Relaxed surfaces of HfSiO4 (I41/amd)

Miller indices refer to the conventional cell with roughly a = 6.6 Å, c = 6.0 Å. A slab's termination, or an adsorbate's site, needn't be the most stable one. Unless it was free, the lattice is the bulk crystal's, which may come from another functional.

A (100) slab with H2O added as an adsorbate (H2Hf12O49Si12), relaxed in r2SCAN+rVV10 with the first 44 atoms held:
75
Lattice="5.9659 6.5652 0 -5.9659 6.5652 0 0 0 23.9936" pbc="T T F"
O 0.502 1.641 6.293
O -0.502 4.924 6.293
O 0.502 8.207 6.293
O -0.502 11.489 6.293
Si -0.712 1.641 7.344
O -1.859 2.824 7.341
O 1.859 3.741 7.341
Si 0.712 4.924 7.344
O -4.107 6.107 7.341
O 1.859 6.107 7.341
O -1.859 7.023 7.341
O 4.107 7.023 7.341
Si -0.712 8.207 7.344
O -1.859 9.39 7.341
O 1.859 10.306 7.341
Si 0.712 11.489 7.344
Hf -2.174 4.924 7.517
Hf 3.792 4.924 7.517
Hf -3.792 8.207 7.517
Hf 2.174 8.207 7.517
O 0.262 1.641 8.694
O -0.262 4.924 8.694
O 0.262 8.207 8.694
O -0.262 11.489 8.694
O -2.622 4.924 9.537
O 3.344 4.924 9.537
O -3.344 8.207 9.537
O 2.622 8.207 9.537
Hf 0.702 1.641 10.747
O -1.187 2.862 10.747
O 1.187 3.703 10.747
Si -3.711 4.924 10.747
Hf -0.702 4.924 10.747
Si 2.255 4.924 10.747
O -4.778 6.144 10.747
O 1.187 6.144 10.747
O -1.187 6.986 10.747
O 4.778 6.986 10.747
Si -2.255 8.207 10.747
Hf 0.702 8.207 10.747
Si 3.711 8.207 10.747
O -1.187 9.427 10.747
O 1.187 10.269 10.747
Hf -0.702 11.489 10.747
O -2.626 4.929 11.958
O 3.341 4.922 11.956
O -3.344 8.207 11.954
O 2.627 8.202 11.963
O 0.283 1.632 12.787
O -0.263 4.944 12.802
O 0.262 8.207 12.813
O -0.267 11.477 12.806
Hf -2.19 4.919 13.972
Hf 3.776 4.925 13.965
Hf -3.806 8.205 13.966
Hf 2.182 8.213 14.027
Si -0.715 1.646 14.11
O -1.836 2.84 14.064
O -1.891 7.022 14.128
O 4.126 7.015 14.11
Si -0.747 8.205 14.127
O -1.889 9.391 14.129
O 1.84 3.743 14.154
Si 0.698 4.931 14.155
O -4.128 6.105 14.168
O 1.854 6.109 14.188
O 1.846 10.304 14.176
Si 0.695 11.484 14.16
O 0.472 1.648 15.193
O -0.517 4.932 15.207
O 0.404 8.203 15.233
O -0.523 11.482 15.211
O 2.664 8.246 16.248
H 1.761 8.074 16.576
H 3.302 7.667 16.677
